Relaxed structures from a DFT study of an extra O atom in amorphous TaC

They can include metastable forms, forms that only their symmetry keeps from distorting, and reference structures, such as a clean host or a free molecule. Many lattices were held, and may come from another functional. Learned potentials proposed many of the starting structures, and made any amorphous part.

A cell of the glass after its guest was taken out (56 C and 56 Ta atoms), relaxed in r2SCAN:
112
Lattice="11.0923 0.0934 0.0204 0.0933 11.0498 0.0269 0.0204 0.0267 11.0192" pbc="T T T"
Ta 7.105 5.026 0.122
C 7.131 2.704 0.33
C 8.478 0.151 0.389
Ta 1.939 9.655 0.514
Ta 10.091 4.296 0.597
C 6.025 9.821 0.624
Ta 0.929 6.822 0.873
Ta 8.945 7.091 1.141
C 3.726 8.174 1.074
Ta 0.709 1.479 1.194
Ta 10.152 9.808 1.191
C 5.499 5.364 1.41
Ta 5.971 7.621 1.477
C 2.523 5.528 1.604
C 2.398 0.159 1.717
Ta 8.878 1.987 1.743
Ta 3.56 1.927 1.933
Ta 4.336 10.124 1.948
C 8.109 4.427 2
C 5.413 0.949 2.114
C 10.563 6.008 2.112
C 0.928 8.633 2.104
Ta 7.203 10.594 2.224
Ta 6.382 2.959 2.381
C 10.759 3.196 2.411
C 10.57 0.414 2.582
C 8.941 8.737 2.699
Ta 4.096 4.772 2.873
C 7.709 7.954 2.872
Ta 2.973 7.51 2.968
Ta 1.199 4.704 3.168
Ta 6.896 5.798 3.309
C 9.429 0.572 3.41
Ta 9.541 4.638 3.535
C 4.947 6.777 3.459
Ta 1.629 10.146 3.511
C 2.673 3.026 3.587
Ta 10.865 7.68 3.702
C 3.939 9.556 3.87
Ta 10.916 2.018 4.16
Ta 4.957 0.521 4.279
C 3 1.871 4.326
C 5.707 4.045 4.256
C 6.897 10.504 4.348
Ta 6.021 8.442 4.361
C 2.787 5.448 4.497
Ta 7.95 1.441 4.648
C 6.086 2.675 4.647
C 1.683 8.244 4.633
Ta 8.911 9.842 4.634
C 10.828 5.812 4.856
C 0.563 0.138 5.125
C 9.296 3.006 5.205
C 6.824 6.621 5.466
Ta 4.687 5.87 5.576
Ta 7.4 4.184 5.683
C 9.947 8.445 5.745
Ta 2.629 3.563 5.758
Ta 1.604 6.401 5.805
Ta 3.504 9.024 5.842
Ta 8.938 6.689 5.902
Ta 2.37 0.821 6.177
Ta 0.702 9.343 6.19
C 4.431 0.063 6.261
C 8.45 0.098 6.519
Ta 10.471 4.308 6.45
Ta 6.546 10.265 6.559
Ta 10.345 0.971 6.748
Ta 5.427 2.147 6.7
C 6.702 6.151 6.863
C 3.435 7.015 6.923
C 4.269 4.016 6.995
C 1.296 4.533 7.127
C 7.107 3.275 7.648
C 9.524 5.758 7.715
Ta 9.434 9.376 7.719
Ta 5.269 7.6 7.917
C 9.91 2.545 8.047
C 7.229 8.845 8.117
Ta 7.681 1.286 8.235
C 0.332 8.642 8.239
Ta 5.802 4.819 8.346
Ta 2.867 5.283 8.256
Ta 4.191 10.808 8.317
C 2.401 1.156 8.384
Ta 0.975 2.766 8.42
Ta 2.333 8.029 8.526
C 6.023 9.55 8.626
C 5.522 1.346 8.767
Ta 8.694 4.058 8.817
Ta 8.004 6.87 8.824
Ta 3.82 2.624 8.898
Ta 1.097 10.674 8.853
Ta 10.85 6.821 9.174
C 2.849 9.76 9.637
C 4.211 4.503 9.823
C 1.82 6.282 9.89
C 6.045 6.892 9.985
C 9.406 8.414 10.017
C 7.985 0.434 10.096
Ta 9.989 1.502 10.051
Ta 4.672 8.923 10.302
Ta 7.55 9.437 10.265
C 9.11 5.757 10.367
C 0.475 2.921 10.515
C 8.443 3.053 10.763
C 0.372 10.946 10.794
Ta 5.725 1.183 10.881
C 10.495 8.141 10.892
C 3.817 2.359 10.995
Ta 2.299 3.958 10.978
Ta 4.08 6.19 10.996

A cell of the glass after its guest was taken out (56 C and 56 Ta atoms), relaxed in r2SCAN:
112
Lattice="11.0923 0.0934 0.0204 0.0933 11.0498 0.0269 0.0204 0.0267 11.0192" pbc="T T T"
Ta 7.099 5.036 0.129
C 8.449 0.18 0.438
C 7.157 2.734 0.359
Ta 1.99 9.695 0.531
C 6.065 9.824 0.616
Ta 10.064 4.345 0.658
Ta 0.881 6.864 0.878
Ta 8.924 7.149 1.144
C 3.762 8.217 1.086
Ta 10.163 9.808 1.141
Ta 0.689 1.506 1.271
C 5.502 5.447 1.396
Ta 5.957 7.66 1.501
C 2.515 5.633 1.621
C 2.443 0.263 1.667
Ta 3.585 2.086 1.744
Ta 8.866 2.052 1.803
Ta 4.378 10.224 1.917
C 5.411 1.026 2.071
C 8.093 4.446 2.059
C 0.939 8.688 2.102
C 10.543 6.071 2.154
Ta 7.265 10.522 2.279
Ta 6.366 2.983 2.414
C 10.739 3.24 2.477
C 10.523 0.474 2.6
C 8.973 8.788 2.717
Ta 4.12 4.853 2.856
Ta 2.998 7.575 2.932
C 7.71 8.037 2.881
Ta 1.217 4.755 3.142
Ta 6.908 5.84 3.332
C 9.422 0.627 3.462
C 2.624 3.01 3.486
C 4.957 6.83 3.483
Ta 1.709 10.185 3.524
Ta 9.545 4.7 3.589
Ta 10.889 7.742 3.709
C 3.981 9.605 3.84
C 3.169 1.933 4.222
Ta 4.933 0.584 4.262
Ta 10.941 2.085 4.256
C 5.715 4.092 4.287
Ta 6.074 8.47 4.402
C 6.914 10.562 4.381
C 2.806 5.459 4.479
C 1.732 8.289 4.607
Ta 7.971 1.492 4.731
C 6.108 2.724 4.683
Ta 8.945 9.88 4.677
C 10.878 5.846 4.896
C 0.519 0.091 5.06
C 9.277 3.136 5.295
C 6.858 6.591 5.494
Ta 4.688 5.89 5.573
Ta 2.635 3.56 5.676
C 10.02 8.47 5.731
Ta 7.393 4.238 5.759
Ta 1.658 6.495 5.753
Ta 3.563 9.021 5.813
Ta 8.973 6.742 5.899
Ta 2.338 0.849 6.184
C 0.867 2.504 6.199
Ta 0.766 9.375 6.187
C 4.431 0.076 6.262
Ta 10.67 4.338 6.461
Ta 6.557 10.27 6.557
C 8.576 11.102 6.558
Ta 5.443 2.138 6.738
Ta 10.392 0.955 6.782
C 6.639 6.144 6.891
C 3.429 7.004 6.924
C 4.226 3.987 7.044
C 9.428 5.633 7.627
C 7.081 3.266 7.719
Ta 9.454 9.297 7.692
Ta 5.251 7.574 7.935
C 7.223 8.819 8.12
Ta 7.727 1.269 8.189
C 9.761 2.377 8.163
Ta 2.789 5.185 8.249
C 0.345 8.583 8.23
Ta 4.192 10.783 8.316
C 2.388 1.083 8.392
Ta 0.898 2.634 8.447
Ta 5.733 4.788 8.389
Ta 2.328 7.97 8.534
C 6.012 9.527 8.612
Ta 7.99 6.836 8.799
C 5.465 1.336 8.855
Ta 3.749 2.575 8.858
Ta 8.706 4.011 8.853
Ta 1.069 10.626 8.873
Ta 10.838 6.69 9.154
C 2.837 9.716 9.623
C 1.839 6.304 9.88
C 6.026 6.808 9.927
C 9.425 8.4 10.005
C 7.935 0.441 10.115
Ta 9.95 1.454 10.149
C 4.204 4.256 10.096
Ta 4.664 8.923 10.304
Ta 7.57 9.418 10.253
C 9.093 5.764 10.367
C 0.378 2.923 10.544
C 8.486 3.06 10.833
C 0.401 10.954 10.832
Ta 5.975 1.05 10.878
Ta 1.991 4.22 10.893
Ta 4.089 6.277 10.88
C 10.505 8.107 10.857
C 3.917 3.102 10.986

A cell of the glass with one added O atom (56 C, 1 O and 56 Ta atoms), relaxed in r2SCAN:
113
Lattice="11.2233 -0.0513 -0.0005 -0.0478 10.938 -0.0806 0.0015 -0.0796 11.1271" pbc="T T T"
C 8.493 1.956 0.109
Ta 1.571 2.796 0.082
C 1.738 9.233 0.11
Ta 7.242 3.989 0.293
C 8.811 9.14 0.333
C 5.799 0.316 0.421
C 0.433 1.136 0.375
C 4.843 8.47 0.428
Ta 0.757 5.657 0.531
C 10.909 10.84 0.573
Ta 4.426 1.975 0.763
Ta 10.898 8.656 0.781
Ta 3.71 4.909 0.968
Ta 6.166 6.861 1.139
C 8.046 8.136 1.065
C 11.096 3.609 1.187
Ta 2.94 7.806 1.471
Ta 1.896 0.008 1.628
Ta 7.203 1.275 1.585
C 7.904 5.442 1.678
C 2.865 2.919 1.911
C 5.966 2.965 1.867
Ta 10.345 1.609 2.032
Ta 5.036 9.944 2.166
C 2.053 5.879 2.274
Ta 9.675 4.51 2.424
Ta 8.393 9.786 2.505
C 4.8 6.143 2.571
C 3.326 1.746 2.667
Ta 1.351 3.932 2.793
C 2.998 9.62 2.825
C 10.306 8.578 2.854
Ta 8.575 7.035 3.002
Ta 6.323 4.623 3.17
C 6.672 0.17 3.32
Ta 0.382 7.002 3.338
C 0.721 0.98 3.371
C 9.508 2.828 3.623
Ta 5.289 1.99 3.754
Ta 3.321 5.748 4.037
Ta 5.841 7.504 4.031
Ta 2.619 0.345 4.237
C 10.062 5.792 4.199
C 7.897 8.539 4.279
Ta 10.838 10.166 4.285
Ta 8.253 1.234 4.433
C 4.552 4.076 4.459
C 6.986 3.012 4.562
C 7.244 5.898 4.729
Ta 3.056 8.614 4.72
Ta 11.148 2.29 4.879
C 1.624 3.843 4.864
Ta 8.624 4.197 5.133
C 1.727 6.904 5.091
Ta 5.911 10.401 5.096
C 4.516 7.005 5.528
C 7.137 8.659 5.453
C 1.354 9.868 5.463
C 9.989 0.659 5.602
C 4.611 3.191 5.559
Ta 8.958 7.114 5.873
C 1.814 3.146 6.042
Ta 5.628 5.136 5.998
Ta 0.344 5.312 5.978
C 4.05 10.53 5.969
C 9.953 8.975 6.239
C 7.388 0.508 6.439
Ta 0.562 8.108 6.548
Ta 3.503 1.76 6.595
Ta 6.454 2.438 6.627
C 10.238 3.625 6.704
C 9.572 5.006 6.994
Ta 3.047 6.866 7.027
Ta 5.909 7.83 7.092
Ta 11.114 10.726 7.111
Ta 9.234 1.763 7.212
Ta 8.137 9.697 7.175
Ta 2.663 9.89 7.39
C 1.165 6.243 7.835
C 7.903 7.413 7.774
C 1.83 0.847 7.886
Ta 0.772 2.666 7.921
C 4.226 5.374 8.01
Ta 5.454 10.603 8.046
C 5.101 1.973 8.16
Ta 7.747 5.039 8.214
C 5.638 5.853 8.171
O 7.769 2.678 8.273
C 4.216 8.576 8.372
C 0.542 9.208 8.393
C 10.444 1.201 8.937
Ta 10.632 5.496 8.854
C 8.264 7.033 9.029
Ta 2.438 4.831 9.123
C 7.444 10.439 9.066
Ta 3.4 1.44 9.318
Ta 5.167 3.954 9.326
Ta 1.416 7.718 9.534
C 0.597 4.044 9.712
Ta 0.95 10.814 9.72
Ta 6.759 1.541 9.75
Ta 4.495 6.897 9.835
C 8.846 4.543 9.97
C 5.041 0.284 10.307
Ta 3.634 9.585 10.259
Ta 9.184 0.029 10.397
Ta 10.083 2.958 10.392
C 3.505 3.318 10.419
C 10.865 6.967 10.439
C 2.639 6.231 10.747
C 5.607 5.314 10.926
Ta 8.85 6.481 10.87
Ta 6.748 9.41 10.896

A cell of the glass after its guest was taken out (56 C and 56 Ta atoms), relaxed in r2SCAN:
112
Lattice="11.2233 -0.0513 -0.0005 -0.0478 10.938 -0.0806 0.0015 -0.0796 11.1271" pbc="T T T"
C 8.521 1.934 0.131
Ta 1.562 2.792 0.083
C 1.745 9.24 0.11
Ta 7.263 3.984 0.266
C 8.809 9.133 0.316
C 5.823 0.327 0.406
C 0.421 1.141 0.374
C 4.845 8.473 0.431
Ta 0.767 5.656 0.538
C 10.904 10.842 0.571
Ta 4.431 1.973 0.759
Ta 10.906 8.659 0.774
Ta 3.724 4.901 0.953
Ta 6.174 6.854 1.131
C 8.045 8.142 1.065
C 11.095 3.627 1.198
Ta 2.943 7.805 1.465
Ta 1.893 0.027 1.633
Ta 7.208 1.281 1.587
C 7.911 5.436 1.664
C 2.858 2.891 1.902
C 5.965 2.977 1.86
Ta 10.332 1.618 2.039
Ta 5.029 9.944 2.171
C 2.05 5.869 2.279
Ta 9.672 4.503 2.435
Ta 8.407 9.794 2.501
C 4.801 6.152 2.562
C 3.326 1.723 2.671
Ta 1.365 3.916 2.807
C 2.981 9.619 2.828
C 10.318 8.591 2.852
Ta 8.577 7.037 2.988
Ta 6.321 4.635 3.169
C 6.663 0.164 3.319
Ta 0.38 7.01 3.346
C 0.688 0.979 3.398
C 9.49 2.826 3.637
Ta 5.292 2.001 3.753
Ta 3.328 5.756 4.028
Ta 5.844 7.517 4.024
Ta 2.581 0.342 4.249
C 10.063 5.789 4.193
C 7.911 8.54 4.263
Ta 10.769 10.161 4.352
Ta 8.227 1.227 4.464
C 4.558 4.082 4.456
C 6.992 3.014 4.56
C 7.25 5.905 4.727
Ta 3.055 8.621 4.726
Ta 11.098 2.283 4.923
C 1.595 3.825 4.866
C 1.734 6.904 5.089
Ta 5.887 10.417 5.105
Ta 8.615 4.198 5.156
C 7.136 8.679 5.427
C 4.517 7.016 5.52
C 1.339 9.864 5.462
C 4.606 3.212 5.565
C 9.921 0.689 5.693
Ta 8.966 7.105 5.861
Ta 5.62 5.163 6.012
Ta 0.357 5.308 5.983
C 4.027 10.538 5.969
C 1.79 3.153 6.057
C 9.969 8.969 6.242
C 7.344 0.538 6.48
Ta 0.577 8.111 6.546
Ta 3.488 1.761 6.606
Ta 6.429 2.461 6.636
C 10.204 3.638 6.743
C 9.593 5.055 6.983
Ta 3.059 6.857 7.032
Ta 5.92 7.84 7.082
Ta 8.151 9.716 7.114
Ta 11.098 10.745 7.147
Ta 9.126 1.797 7.315
Ta 2.661 9.89 7.407
C 7.902 7.412 7.746
C 1.18 6.24 7.837
C 1.835 0.848 7.886
Ta 0.79 2.673 7.923
C 4.249 5.375 8.019
Ta 5.464 10.605 8.033
C 5.114 1.945 8.154
Ta 7.773 4.927 8.197
C 5.681 5.865 8.17
C 4.218 8.574 8.372
C 0.556 9.21 8.392
C 10.459 1.179 8.919
Ta 10.643 5.496 8.859
C 8.244 7.018 8.992
C 7.442 10.404 9.034
Ta 2.452 4.816 9.137
Ta 3.413 1.445 9.318
Ta 5.231 3.936 9.278
Ta 1.426 7.711 9.534
Ta 6.808 1.543 9.713
C 0.596 4.044 9.726
Ta 0.965 10.812 9.732
Ta 4.516 6.894 9.833
C 8.87 4.539 9.982
Ta 9.182 0.002 10.343
C 5.068 0.291 10.297
Ta 10.052 2.887 10.296
Ta 3.641 9.592 10.259
C 3.538 3.321 10.418
C 10.868 6.965 10.447
C 2.656 6.23 10.747
Ta 8.832 6.5 10.832
C 5.623 5.308 10.906
Ta 6.746 9.398 10.884
